Relaxed structures from a DFT study of gaseous AsOI2; name: diiodooxoarsenic

They can include metastable forms and fragments. An ion may have rearranged or come apart. Learned potentials proposed many of the starting structures.

The neutral form of AsOI2 (1 As, 2 I and 1 O atoms, doublet), relaxed in ωB97X-D3(BJ):
4
pbc="F F F"
As -0.166 0.032 0.592
O 1.158 0.83 1.084
I -1.412 1.305 -1.189
I 0.42 -2.167 -0.487

The cation of AsOI2 (1 As, 2 I and 1 O atoms, charge +1, singlet), relaxed in ωB97X-D3(BJ):
4
pbc="F F F"
As -0.155 0.239 1.239
O 1.241 0.962 1.24
I -1.131 0.536 -1.533
I 0.045 -1.738 -0.946

The anion of AsOI2 (1 As, 2 I and 1 O atoms, charge -1, singlet), relaxed in ωB97X-D3(BJ):
4
pbc="F F F"
As -0.154 0.067 0.814
O 1.263 0.853 0.902
I -1.497 1.283 -1.182
I 0.389 -2.203 -0.534
